Y4P2Te3 (P-43m)

This crystal was modelled from Y4As2Te3 (P-43m; itself a randomly generated crystal) by replacing As by P.

r2SCAN: meta-GGA DFT (our DFT code), gave the structure
HSE06: hybrid DFT (VASP), at the r2SCAN geometry
PBE: plane-wave DFT (VASP), relaxed for itself

Computing times, on virtual CPUs of a shared Intel Xeon (Granite Rapids) server
Method | k-points | One run
r2SCAN (our DFT code) | 4×4×4 | 77 s on 1 CPU
r2SCAN (VASP) | 4×4×4 | not given
PBE (VASP) | 4×4×4 | not given
SCAN (VASP) | 4×4×4 | not given
HSE06 (VASP) | 2×2×2 | not given
One run is the wall time to compute the 9-atom cell from scratch, at fixed geometry with those k-points, plus any analysis of its bands, orbitals and charges, which differs between methods.

A machine-learned potential finds that this structure, once disturbed, distorts and gains at least 411 meV per atom. Spin-orbit coupling is left out of the properties listed below, though the crystal holds Te. The formation energy's elemental references include orthorhombic P.

data_Y4P2Te3
_symmetry_space_group_name_H-M 'P-43m'
_symmetry_Int_Tables_number 215
_cell_length_a 6.94
_cell_length_b 6.94
_cell_length_c 6.94
_cell_angle_alpha 90
_cell_angle_beta 90
_cell_angle_gamma 90
loop_
_atom_site_label
_atom_site_fract_x
_atom_site_fract_y
_atom_site_fract_z
P1 0 0 0
P2 0.5 0.5 0.5
Y1 0.2345 0.2345 0.2345
Te1 0 0 0.5

Y has 2 P at 2.82 to 3.19 and 3 Te at 2.95 Å.

At 0 K, the machine-learned potential PET-MAD-S 1.6 finds it unstable, with imaginary vibration at the zone centre (down to 33i cm⁻¹).

Property | r2SCAN | HSE06 | PBE
Band gap (eV) | 0.33 | 0.67 | 0.13
Formation energy (eV/atom) | −1.019 | n/a | −0.815
Volume per atom (Å³) | 37.14 | n/a | 37.04
Harmonic-mean electron mass (m_e) | 0.284 | n/a | n/a

In r2SCAN the gap is nearly direct; the valence edge is mainly P p and Y d; the conduction edge is mainly Y d.